Relaxed crystal structures

CuC6N2H16Br4 (P-1), relaxed in r2SCAN+rVV10:
{"group": "P-1", "cell": {"a": 7.012, "b": 7.049, "c": 13.511, "alpha": 92.74, "beta": 98.13, "gamma": 90.11}, "sites": [["N", "2i", 0.0142, 0.4246, 0.0973], ["N", "2i", 0.4414, 0.0256, 0.5971], ["H", "2i", 0.0641, 0.3192, 0.1451], ["H", "2i", 0.0562, 0.4753, 0.8622], ["H", "2i", 0.048, 0.7752, 0.0219], ["H", "2i", 0.156, 0.2971, 0.5968], ["H", "2i", 0.1956, 0.3927, 0.4831], ["H", "2i", 0.2187, 0.0353, 0.4775], ["H", "2i", 0.2608, 0.3952, 0.0276], ["H", "2i", 0.2773, 0.5736, 0.1266], ["H", "2i", 0.261, 0.8576, 0.8991], ["H", "2i", 0.3686, 0.6309, 0.9056], ["H", "2i", 0.3442, -0.0056, 0.6453], ["H", "2i", 0.3809, 0.4038, 0.588], ["H", "2i", 0.4039, 0.7956, 0.0109], ["H", "2i", 0.3991, 0.2207, 0.3694], ["H", "2i", 0.4037, 0.7508, 0.5322], ["H", "2i", 0.4521, 0.8864, 0.3635], ["Cu", "2i", 0.0298, 0.9229, 0.2491], ["C", "2i", 0.1264, 0.6618, 0.9873], ["C", "2i", 0.1847, 0.5109, 0.0615], ["C", "2i", 0.2634, 0.3171, 0.5472], ["C", "2i", 0.3005, 0.741, 0.9479], ["C", "2i", 0.3379, 0.1288, 0.5107], ["C", "2i", 0.4754, 0.1575, 0.4356], ["Br", "2i", 0.095, 0.7982, 0.6785], ["Br", "2i", 0.2075, 0.6623, 0.322], ["Br", "2i", 0.263, 0.2379, 0.8175], ["Br", "2i", 0.2767, 0.064, 0.1721]]}

K2Cu(CO3)2 (Fdd2), relaxed in r2SCAN+rVV10:
{"group": "Fdd2", "cell": {"a": 11.228, "b": 17.788, "c": 5.968}, "sites": [["K", "16b", 0.0802, 0.2014, 0], ["Cu", "8a", 0, 0, 0.2997], ["C", "16b", 0.0823, 0.126, 0.507], ["O", "16b", 0.0625, 0.0888, 0.6818], ["O", "16b", 0.0837, 0.0946, 0.3098], ["O", "16b", 0.0993, 0.1989, 0.5112]]}

(NH4)2Cu(C2O4)2 (P21/c), relaxed in r2SCAN+rVV10:
{"group": "P2_1/c", "cell": {"a": 4.823, "b": 13.565, "c": 6.48, "beta": 96.09}, "sites": [["N", "4e", 0.0414, 0.1754, 0.4188], ["H", "4e", 0.0522, 0.7438, 0.0824], ["H", "4e", 0.1021, 0.6189, 0.1048], ["H", "4e", 0.1683, 0.1655, 0.5565], ["H", "4e", 0.1716, 0.1716, 0.3045], ["Cu", "2a", 0, 0, 0], ["C", "4e", 0.3931, 0.6214, 0.6893], ["C", "4e", 0.494, 0.5146, 0.737], ["O", "4e", 0.1562, 0.6274, 0.5783], ["O", "4e", 0.2765, 0.4995, 0.1634], ["O", "4e", 0.3281, 0.0527, 0.1602], ["O", "4e", 0.4669, 0.1923, 0.7434]]}

Cu(CO3)(OH) (P63/m), relaxed in r2SCAN+rVV10:
{"group": "P6_3/m", "cell": {"a": 10.382, "c": 6.148}, "sites": [["Cu", "6g", 0.5, 0, 0], ["H", "6h", 0.1781, 0.5452, 0.25], ["C", "6h", 0.4377, 0.2452, 0.25], ["O", "6h", 0.1118, 0.5869, 0.25], ["O", "6h", 0.4166, 0.1158, 0.25], ["O", "12i", 0.1403, 0.4477, 0.5638]]}

K2Cu(C2O4)2·4H2O (P21/c), relaxed in r2SCAN+rVV10:
{"group": "P2_1/c", "cell": {"a": 3.62, "b": 14.582, "c": 11.067, "beta": 105.61}, "sites": [["K", "4e", 0.2548, 0.1361, 0.5114], ["Cu", "2a", 0, 0, 0], ["H", "4e", 0.1768, 0.7125, 0.3379], ["H", "4e", 0.3562, 0.6814, 0.4723], ["H", "4e", 0.4697, 0.1289, 0.2588], ["H", "4e", 0.4733, 0.7321, 0.2007], ["C", "4e", 0.0558, 0.523, 0.7474], ["C", "4e", 0.2208, 0.0977, 0.8243], ["O", "4e", 0.139, 0.5196, 0.8625], ["O", "4e", 0.1798, 0.0319, 0.1761], ["O", "4e", 0.1913, 0.7289, 0.4242], ["O", "4e", 0.2978, 0.0926, 0.9444], ["O", "4e", 0.3562, 0.1547, 0.7663], ["O", "4e", 0.3477, 0.6722, 0.1902]]}

CuC2N2H10Cl4 (P21/c), relaxed in r2SCAN+rVV10:
{"group": "P2_1/c", "cell": {"a": 8.064, "b": 7.324, "c": 7.003, "beta": 88.11}, "sites": [["N", "4e", 0.2677, 0.023, 0.5004], ["H", "4e", 0.1779, 0.5467, 0.9269], ["H", "4e", 0.2398, 0.0127, 0.6446], ["H", "4e", 0.2611, 0.1602, 0.4658], ["H", "4e", 0.4324, 0.6973, 0.9994], ["H", "4e", 0.4501, 0.5522, 0.7968], ["Cu", "2a", 0, 0, 0], ["C", "4e", 0.4335, 0.5553, 0.952], ["Cl", "4e", 0.0345, 0.7132, 0.7358], ["Cl", "4e", 0.2836, 0.0395, 0.9725]]}

Cu2C3N6H6Br2 (P21/m), relaxed in r2SCAN+rVV10:
{"group": "P2_1/m", "cell": {"a": 3.742, "b": 16.17, "c": 7.446, "beta": 99.51}, "sites": [["Cu", "4f", 0.1691, 0.0692, 0.0273], ["C", "2e", 0.1841, 0.25, 0.0767], ["C", "4f", 0.0186, 0.1803, 0.3173], ["N", "2e", 0.2871, 0.25, 0.9137], ["N", "2e", 0.96, 0.25, 0.4031], ["N", "4f", 0.0386, 0.6094, 0.6006], ["N", "4f", 0.1321, 0.1761, 0.1532], ["H", "4f", 0.0354, 0.5553, 0.6679], ["H", "4f", 0.1546, 0.6114, 0.4875], ["H", "4f", 0.3473, 0.196, 0.8571], ["Br", "4f", 0.398, 0.5559, 0.2039]]}

CuC3N4H5S (P21/c), relaxed in r2SCAN+rVV10:
{"group": "P2_1/c", "cell": {"a": 8.623, "b": 6.416, "c": 10.686, "beta": 106.98}, "sites": [["Cu", "4e", 0.008, 0.0877, 0.3465], ["C", "4e", 0.1744, 0.0091, 0.1435], ["C", "4e", 0.3543, 0.6819, 0.1021], ["C", "4e", 0.4837, 0.2096, 0.8731], ["N", "4e", 0.0582, 0.1956, 0.6192], ["N", "4e", 0.0965, 0.1416, 0.2013], ["N", "4e", 0.111, 0.233, 0.5169], ["N", "4e", 0.1853, 0.0818, 0.0296], ["H", "4e", 0.2755, 0.7051, 0.0027], ["H", "4e", 0.3684, 0.5147, 0.12], ["H", "4e", 0.408, 0.2376, 0.7733], ["H", "4e", 0.4186, 0.2308, 0.4393], ["H", "4e", 0.5012, 0.542, 0.6108], ["S", "4e", 0.2419, 0.7323, 0.7134]]}

TlCu(CO3)(OH) (P63/m), relaxed in r2SCAN+U:
{"group": "P6_3/m", "cell": {"a": 10.941, "c": 6.086}, "sites": [["Tl", "6h", 0.1354, 0.285, 0.25], ["Cu", "6g", 0.5, 0, 0], ["H", "6h", 0.1948, 0.5994, 0.25], ["C", "6h", 0.4307, 0.194, 0.25], ["O", "6h", 0.1113, 0.5075, 0.25], ["O", "6h", 0.3942, 0.2872, 0.25], ["O", "12i", 0.1452, 0.6977, 0.565]]}
